Relaxed crystal structures

GdCoRuGe2 (I-4m2), relaxed in r2SCAN:
{"group": "I-4m2", "cell": {"a": 4.084, "c": 10.097}, "sites": [["Gd", "2a", 0, 0, 0], ["Co", "2c", 0, 0.5, 0.25], ["Ru", "2d", 0, 0.5, 0.75], ["Ge", "4e", 0, 0, 0.3708]]}

Gd2CoAl4Sn2 (I4/mmm), relaxed in r2SCAN:
{"group": "I4/mmm", "cell": {"a": 4.291, "c": 20.087}, "sites": [["Gd", "4e", 0, 0, 0.1779], ["Co", "2a", 0, 0, 0], ["Al", "8g", 0, 0.5, 0.0628], ["Sn", "4e", 0, 0, 0.3361]]}
